Relaxed structures: amorphous Si92Mg8 oxynitride with 20% N

A learned potential made each cell by melting and quenching, and DFT then relaxed it at 0 K.

A cell of the glass, with its volume free (Mg3N12O49Si32), relaxed in r2SCAN+rVV10:
96
Lattice="10.6471 0 0 0 10.6471 0 0 0 10.6471" pbc="T T T"
O 1.818 5.578 0.108
N 7.735 5.823 0.082
N 4.627 1.112 0.161
N 0.135 2.677 0.472
O 1.862 0.115 0.647
O 3.988 9.265 0.647
O 9.704 10.181 0.588
Si 8.097 10.108 0.677
Si 0.616 6.482 0.803
O 7.533 8.588 0.804
Si 3.465 0.134 0.955
Mg 0.17 0.894 1.327
N 10.261 5.261 1.426
Si 8.516 5.41 1.584
Si 0.434 3.772 1.74
N 1.462 7.662 1.665
O 7.547 0.151 2.027
O 2.062 3.575 2
O 7.725 4.077 2.044
O 4.899 3.442 2.1
O 3.445 5.656 2.436
O 3.64 0.227 2.58
O 8.223 6.592 2.603
Si 2.731 7.081 2.611
Si 3.482 4.032 2.684
O 3.897 8.158 2.941
Si 6.384 3.699 2.957
Si 7.894 0.959 3.349
O 9.566 1.199 3.293
O 10.459 3.541 3.252
O 9.665 8.652 3.432
O 6.933 2.222 3.46
Si 3.908 9.634 3.567
Si 8.635 7.517 3.844
Mg 0.782 8.642 4.003
N 6.02 4.762 4.148
O 1.954 6.995 4.129
Si 10.392 2.283 4.233
N 3.445 3.547 4.325
O 1.272 1.761 4.411
O 7.237 8.12 4.4
O 5.251 9.849 4.387
O 2.57 9.646 4.594
O 7.676 0.094 4.685
O 9.259 6.518 5.027
Si 6.713 9.498 4.992
Si 4.805 4.371 5.148
Si 2.536 2.46 5.203
Si 2.408 6.393 5.558
O 3.413 1.21 5.716
O 9.73 2.514 5.677
O 3.83 5.655 5.651
O 0.085 8.361 6.018
N 0.962 5.595 6.135
Si 2.844 10.399 6.064
Si 10.284 6.736 6.236
O 5.233 3.454 6.448
O 1.966 3.142 6.59
O 6.602 9.35 6.602
O 9.524 0.086 6.685
O 2.567 7.545 6.701
O 4.008 9.672 6.832
O 1.447 10.458 6.83
Si 9.188 1.652 6.97
O 7.636 2.098 7.075
Si 0.052 9.67 7.119
Si 1.588 4.523 7.293
Si 6.324 2.971 7.546
Si 5.312 8.989 7.469
O 4.997 7.373 7.584
O 9.766 6.563 7.758
Si 3.445 6.953 7.943
N 2.843 5.351 8.199
O 10.051 2.004 8.327
O 6.814 4.391 8.254
N 10.568 9.074 8.639
N 5.543 1.964 8.699
O 0.914 4.012 8.838
Si 9.636 7.728 8.915
N 5.335 9.601 9.043
O 8.014 7.876 9.076
O 3.195 7.8 9.324
Si 5.788 0.501 9.606
Si 10.218 3.013 9.592
O 8.791 3.722 9.705
Si 2.388 4.615 9.654
Si 7.33 4.428 9.807
Si 4.523 8.47 10.036
O 7.334 0.305 10.131
O 3.441 3.508 10.106
Si 4.863 2.69 10.155
O 5.567 7.273 10.346
O 10.352 7.272 10.345
Si 7.196 7.394 10.415
O 6.102 3.668 10.573
Mg 0.728 9.199 10.577

A cell of the glass, with its volume free (Mg3N12O49Si32), relaxed in r2SCAN+rVV10:
96
Lattice="10.6326 0 0 0 10.6326 0 0 0 10.6326" pbc="T T T"
Si 6.213 3.514 0.031
O 4.833 4.475 0.024
Si 1.087 6.039 0.005
O 7.797 2.425 0.137
Si 7.504 8.681 0.087
O 10.501 9.9 0.209
O 3.247 2.37 0.278
O 3.933 6.899 0.532
Si 10.322 0.833 0.73
O 2.205 5.11 0.711
Si 3.815 5.32 0.909
O 0.454 7.272 0.888
Si 5.066 7.877 1.074
Si 0.597 8.859 1.234
O 2.18 9.18 1.187
Mg 8.735 5.462 1.346
O 1.053 1.373 1.386
O 6.175 2.885 1.593
Si 2.562 1.838 1.651
N 7.92 8.996 1.741
N 8.957 0.959 1.814
O 6.176 6.94 1.803
Si 7.738 2.315 1.931
O 4.53 8.892 2.203
O 3.425 0.612 2.259
O 8.717 3.698 2.314
Si 3.153 9.663 2.389
O 4.153 5.026 2.476
Si 8.934 10.08 2.628
Si 7.317 7.685 2.708
N 10.545 9.377 2.718
O 2.539 2.994 2.781
N 8.415 6.523 3.168
Si 3.544 3.994 3.541
N 7.416 2.308 3.837
O 2.415 9.24 3.789
O 6.499 8.357 3.945
Si 8.738 3.39 3.977
Si 0.896 9.752 4.088
O 1.052 0.757 4.186
O 10.313 3.039 4.225
O 8.505 10.323 4.186
O 4.653 3.089 4.382
O 2.709 4.832 4.684
Si 8.265 6.166 4.794
O 4.252 6.896 4.776
Si 6.041 2.17 4.866
O 5.473 0.615 4.974
O 8.424 4.566 5.047
Si 0.458 1.939 5.108
Si 5.665 7.61 5.091
O 6.719 6.383 5.496
N 0.039 9.323 5.471
Si 9.317 10.415 5.598
Si 3.329 5.954 5.739
O 9.258 6.952 5.789
O 9.851 1.271 5.968
O 1.671 2.517 6.062
O 5.287 8.748 6.15
Si 5.08 10.341 6.294
Mg 3.888 3.17 6.364
N 6.059 2.774 6.512
Si 9.816 8.265 6.523
O 3.519 0.093 6.645
O 2.27 6.836 6.605
O 4.246 5.054 6.689
Mg 6.169 4.937 6.891
N 8.594 9.489 6.851
N 6.054 0.106 7.601
Si 1.512 2.562 7.758
O 0.11 7.865 7.755
Si 6.399 1.798 7.89
Si 1.675 7.549 7.949
O 1.389 0.916 8.052
Si 7.662 10.267 8.059
Si 2.69 10.539 8.059
O 3.151 2.747 8.191
N 0.695 3.891 8.17
N 8.015 1.289 8.261
O 2.394 8.969 8.258
O 6.483 6.099 8.353
O 9.11 5.914 8.501
O 8.775 3.599 8.775
Si 10.041 4.606 8.851
O 3.656 0.441 9.261
N 5.607 2.476 9.32
Si 7.681 5.99 9.343
O 1.715 6.597 9.256
Si 3.951 2.036 9.488
Si 8.735 2.164 9.45
O 7.99 9.591 9.5
O 10.146 1.682 10.011
O 7.339 4.828 10.531
O 10.384 5.072 10.481
O 8.08 7.161 10.464
O 5.872 8.683 10.564

A cell of the glass, with its volume free (Mg3N14O52Si35), relaxed in r2SCAN+rVV10:
104
Lattice="11.0366 0 0 0 11.0366 0 0 0 11.0366" pbc="T T T"
N 4.742 9.454 0.266
O 7.272 10.344 0.282
O 0.111 4.918 0.502
O 8.588 3.918 0.567
N 2.641 5.461 0.61
Si 5.267 1.647 0.852
N 6.881 2.107 0.914
O 4.235 2.924 1.117
O 4.992 6.71 1.096
Si 9.8 4.639 1.339
O 0.441 7.358 1.259
Si 9.799 7.391 1.267
Si 5.317 8.276 1.297
Si 1.117 5.864 1.39
O 2.238 10.214 1.437
N 9.513 9.015 1.553
Si 7.954 9.67 1.648
Si 3.802 10.223 1.593
Si 3.693 6.053 1.74
Mg 0.408 9.889 2.026
N 6.78 8.45 2.08
N 4.676 0.555 2.165
O 9.422 6.02 2.16
O 10.221 3.45 2.434
O 1.901 3.074 2.489
Mg 7.675 3.127 2.452
Si 3.486 3.228 2.512
O 2.652 7.043 2.486
O 4.17 4.855 2.833
N 4.291 8.914 2.807
O 7.97 10.813 2.847
O 0.955 5.293 2.945
O 7.058 4.937 3.128
Si 0.605 3.726 3.319
O 0.155 0.236 3.649
Si 2.853 8.224 3.586
Si 5.953 8.41 3.622
O 4.06 2.525 3.82
O 1.517 9.146 3.833
Si 4.635 1.003 3.893
Si 5.58 5.272 3.888
O 5.426 6.879 3.876
Mg 9.917 1.64 4.347
Si 7.269 10.734 4.347
N 8.218 2.937 4.461
N 6.165 1.033 4.564
N 0.299 3.079 4.802
Si 7.492 4.424 4.823
N 6.587 9.314 4.771
Si 0.59 10.208 4.786
O 3.639 0.152 4.893
O 3.054 7.416 4.949
O 10.189 9.487 5.1
N 5.848 4.4 5.235
O 8.381 0.524 5.352
Si 7.345 1.882 5.456
O 8.436 5.37 5.727
N 1.403 10.655 6.284
Si 0.213 3.417 6.423
O 9.914 7.366 6.388
Si 3.165 10.714 6.397
Si 3.209 7.686 6.528
Si 9.509 8.911 6.455
O 10.87 4.97 6.738
O 3.743 9.211 6.659
Si 9.538 5.862 6.794
O 7.949 9.07 6.879
O 7.122 2.437 6.964
O 4.199 6.574 7.109
O 1.597 3.07 7.236
O 10.061 2.533 7.253
O 1.765 7.542 7.251
O 10.269 9.71 7.622
O 3.659 0.489 7.717
O 6.22 4.931 7.773
Si 0.602 10.502 7.849
Si 6.31 3.353 8.045
O 4.854 2.701 8.207
Si 5.333 6.186 8.192
O 8.998 5.947 8.343
O 6.276 7.474 8.309
Si 7.235 8.759 8.297
O 0.177 0.746 8.713
Si 10.293 2.074 8.833
Si 1.741 3.3 8.842
Si 1.401 7.978 8.777
O 1.524 9.596 8.842
Si 4.075 1.495 8.948
O 6.336 9.972 8.91
O 2.242 4.809 9.049
O 10.982 7.457 9.179
O 8.478 8.427 9.274
Si 9.421 7.121 9.393
O 2.722 2.195 9.515
O 0.257 3.17 9.49
O 7.034 3.317 9.481
O 4.588 5.821 9.608
O 2.49 7.346 9.778
O 9.058 1.886 9.885
Si 3.014 5.827 10
N 5 0.875 10.314
Si 5.893 10.411 10.411
Si 7.86 2.706 10.703
O 9.205 6.716 10.924

A cell of the glass, with its volume free (Mg3N12O51Si33), relaxed in r2SCAN+rVV10:
99
Lattice="10.9183 0 0 0 10.9183 0 0 0 10.9183" pbc="T T T"
O 4.355 0.803 0.085
Si 8.879 2.532 0.276
O 3.592 4.029 0.255
Si 2.991 7.689 0.291
O 9.136 9.394 0.358
O 3.422 9.124 0.74
Si 3.925 5.42 0.978
Si 9.866 10.687 0.972
Mg 5.989 1.331 1.127
Si 4.041 10.597 1.224
N 2.54 6.366 1.261
O 0.512 10.487 1.387
N 0.729 2.338 1.595
O 0.116 4.924 1.825
N 8.872 3.149 1.892
N 5.546 10.43 1.944
O 6.215 2.942 1.982
O 2.827 0.348 2.093
Si 1.292 0.796 2.186
O 4.925 5.348 2.176
O 7.45 5.389 2.192
O 5.939 7.736 2.2
O 9.119 0.273 2.36
Si 10.521 3.452 2.373
Si 1.397 5.722 2.373
Si 7.386 3.768 2.619
Si 6.189 6.249 2.719
Si 6.199 9.216 2.859
O 7.841 9.161 3.139
O 0.907 7.004 3.205
O 2.244 4.661 3.278
O 0.781 0.834 3.709
Si 8.695 10.425 3.724
O 10.522 3.47 3.977
O 3.387 7.692 4.099
O 3.097 2.165 4.181
O 7.049 3.859 4.268
O 6.098 6.199 4.324
Si 1.779 7.726 4.351
O 1.36 9.249 4.357
Si 2.857 3.779 4.491
N 5.575 9.275 4.499
O 7.575 0.193 4.697
O 9.953 10.238 4.743
Si 0.62 10.589 4.814
Si 5.855 4.732 5.03
N 4.228 4.363 5.196
Si 4.385 8.351 5.207
Si 6.762 9.948 5.534
Si 10.829 3.589 5.564
Si 2.49 1.738 5.665
O 1.498 6.898 5.71
N 1.621 3.28 5.78
O 10.507 5.114 6.024
N 1.579 0.326 6.078
O 7.701 8.792 6.079
O 10.005 7.77 6.242
O 9.623 2.687 6.276
O 4.931 7.219 6.305
O 6.735 2.282 6.426
Si 0.103 6.569 6.472
N 3.465 9.091 6.558
N 3.864 1.214 6.654
O 6.107 4.901 6.682
O 6.069 10.666 6.794
Si 5.556 1.267 6.969
Si 8.228 2.604 7.118
Si 2.877 10.622 7.083
Mg 4.077 4.671 7.179
Si 8.672 8.086 7.171
O 8.091 6.544 7.344
Si 4.066 7.83 7.537
Si 7.204 5.336 7.801
O 8.053 3.972 8.012
O 3.169 6.456 7.96
O 0.466 6.575 8.054
O 8.356 1.384 8.196
O 5.737 1.419 8.641
O 3.644 3.39 8.634
N 8.889 8.835 8.587
O 2.756 10.651 8.653
O 4.978 8.165 8.826
Si 1.788 6.458 8.9
O 6.262 5.779 9.099
Mg 3.751 1.251 9.249
Si 7.223 1.057 9.297
O 1.752 5.042 9.647
Si 2.669 3.738 9.842
Si 5.828 7.184 9.804
O 2.06 7.707 9.893
O 1.68 2.423 9.995
Si 8.143 9.137 9.98
O 7.209 10.534 9.962
O 10.075 3.466 10.465
O 7.012 7.982 10.487
O 7.394 2.135 10.574
Si 0.275 2.283 10.837
O 4.497 6.71 10.819
N 9.881 1.128 10.854

A cell of the glass, with its volume free (Mg3N12O49Si32), relaxed in r2SCAN+rVV10:
96
Lattice="10.886 0 0 0 10.886 0 0 0 10.886" pbc="T T T"
O 5.438 5.046 0.004
O 5.51 0.913 0.208
O 2.879 1.314 0.331
Si 1.985 2.657 0.267
O 3.125 3.824 0.474
O 6.139 7.53 0.502
O 10.228 8.364 0.615
Si 2.687 8.866 0.658
Si 10.739 9.942 0.773
O 1.435 9.97 0.751
Si 5.714 6.129 1.192
O 1.042 2.828 1.594
Si 5.835 1.355 1.704
Si 4.07 3.967 1.811
O 7.138 5.645 1.838
O 5.354 2.898 1.9
N 3.044 8.075 2.037
O 4.536 5.502 2.134
N 10.337 0.096 2.173
N 7.425 0.775 2.21
O 5.095 0.317 2.756
Si 8.99 0.994 2.759
O 9.035 4.319 3.001
Si 1.577 3.09 3.126
O 3.136 3.512 3.084
Si 7.707 5.147 3.227
O 6.669 8.935 3.266
O 2.05 10.232 3.32
Si 2.34 8.615 3.39
Si 6.469 10.555 3.391
Si 0.739 0.21 3.464
O 9.132 8.544 3.818
O 1.296 1.657 3.851
O 0.82 8.082 3.907
N 0.592 4.148 3.997
N 9.337 1.906 4.106
Si 9.84 3.52 4.184
O 6.632 4.165 4.154
Si 7.646 8.099 4.313
N 7.601 6.384 4.418
O 5.041 6.446 4.48
O 3.228 8.417 4.75
Si 10.484 8.764 4.679
O 10.782 10.418 4.758
N 6.862 0.253 4.885
Mg 6.49 2.233 5.066
Si 6.227 5.549 5.063
Si 3.98 7.205 5.433
Si 0.508 4.764 5.596
N 9.771 4.176 5.758
O 7.294 8.626 5.803
O 3.036 5.997 5.895
Mg 9.863 0.797 6.072
O 0.448 6.305 6.172
O 10.095 8.429 6.21
Si 7.041 10.177 6.27
O 5.944 4.943 6.509
O 1.567 4.1 6.623
N 5.375 2.217 6.743
O 4.857 7.742 6.659
O 8.374 10.764 7.024
Si 2.613 5.186 7.224
Si 10.364 7.166 7.198
Si 9.287 4.478 7.344
N 5.613 10.251 7.313
O 0.069 1.549 7.437
Si 5.214 3.747 7.38
O 9.145 6.109 7.5
O 8.069 3.432 7.622
O 3.778 4.286 7.824
Si 4.68 8.834 7.834
Si 5.442 0.977 7.901
O 3.022 8.777 8.121
O 2.161 6.233 8.349
O 10.392 4.016 8.443
Si 10.741 2.426 8.731
N 0.108 7.891 8.669
O 6.883 1.274 8.834
O 5.957 3.725 8.817
O 4.184 0.89 8.938
Si 1.902 7.754 8.855
Si 7.833 2.611 9.044
Mg 8.463 10.736 9.001
O 5.501 8.227 9.075
O 9.264 1.829 9.361
O 7.183 6.151 9.396
N 8.191 8.647 9.549
O 1.03 2.546 9.86
Si 6.621 4.736 9.882
Si 6.823 7.711 9.853
Si 9.835 8.546 9.879
O 10.154 10.272 10.116
O 7.76 3.647 10.328
O 2.201 7.804 10.409
Si 4.051 0.473 10.502
O 3.83 9.806 10.801

A cell of the glass, with its volume free (Mg2N12O48Si32), relaxed in r2SCAN+rVV10:
94
Lattice="11.2722 0 0 0 11.2722 0 0 0 11.2722" pbc="T T T"
O 10.129 6.413 0.031
O 0.793 11.05 0.233
O 7.848 5.282 0.496
O 3.524 2.928 0.712
O 11.127 8.538 1.131
Si 6.336 0.012 1.201
Si 5.047 2.52 1.17
O 6.049 7.018 1.343
N 9.996 10.957 1.346
Si 10.179 7.246 1.422
Si 0.183 10.087 1.501
O 7.693 0.785 1.668
O 5.075 0.963 1.672
Si 7.413 6.222 1.732
N 8.533 7.539 1.922
N 6.312 9.819 2.017
O 5.675 3.454 2.303
O 10.947 6.294 2.519
Si 8.909 0.166 2.58
Si 7.594 8.766 2.691
O 0.978 10.086 2.887
O 7.231 5.368 3.078
O 8.633 9.907 3.284
O 4.375 6.43 3.449
Si 6.442 4.053 3.608
Si 5.725 9.911 3.69
O 1.69 7.655 3.916
O 4.255 9.21 3.95
N 9.192 0.942 4.024
Si 0.266 6.765 3.95
N 6.59 8.329 4.001
Si 0.847 9.055 4.145
Si 4.993 7.744 4.233
O 7.527 3.103 4.297
O 10.706 8.175 4.313
O 6.28 11.036 4.638
O 5.365 4.393 4.765
Si 4.261 5.575 4.866
Si 8.628 2.161 4.978
O 0.351 5.539 4.983
Mg 8.145 10.777 5.129
O 2.858 4.897 5.214
O 1.012 9.984 5.423
O 9.804 3.05 5.683
N 4.702 7.006 5.749
Si 1.495 5.05 6.07
O 0.211 1.086 6.215
O 7.88 1.351 6.33
Si 0.232 10.8 6.558
Si 11.014 2.588 6.655
O 9.944 10.274 6.841
N 1.095 3.622 6.894
O 1.669 6.253 7.146
Si 5.042 7.142 7.386
O 6.637 7.269 7.687
Si 7.505 1.261 7.921
O 4.587 5.67 7.924
O 1.03 10.43 7.909
N 10.651 2.631 8.317
O 4.299 8.315 8.271
O 8.718 8.557 8.385
Si 9.315 10.033 8.386
O 5.966 1.216 8.456
O 8.152 11.141 8.459
Si 0.866 3.429 8.691
Si 1.333 6.42 8.735
O 8.073 2.495 8.787
O 0.38 7.766 8.803
Si 7.679 7.44 8.897
Si 0.736 9.328 9.148
O 0.714 4.989 9.217
O 8.472 6.065 9.252
Si 4.042 5.536 9.439
Si 9.506 2.629 9.517
O 3.718 3.982 9.583
N 2.752 6.668 9.65
Si 3.383 8.308 9.682
N 10.48 10.162 9.663
N 1.623 2.364 9.778
Mg 2.152 0.25 9.947
N 2.218 9.472 9.892
Si 5.567 1.211 10.032
O 3.909 1.25 10.031
O 6.969 7.935 10.279
Si 3.115 2.74 10.398
O 9.579 3.959 10.405
O 5.237 5.951 10.441
O 9.759 1.404 10.555
Si 9.015 5.433 10.646
O 6.201 11.21 10.825
O 4.45 8.412 10.928
Si 10.436 0.035 10.984
O 5.897 2.502 11.007
Si 5.667 7.378 11.09
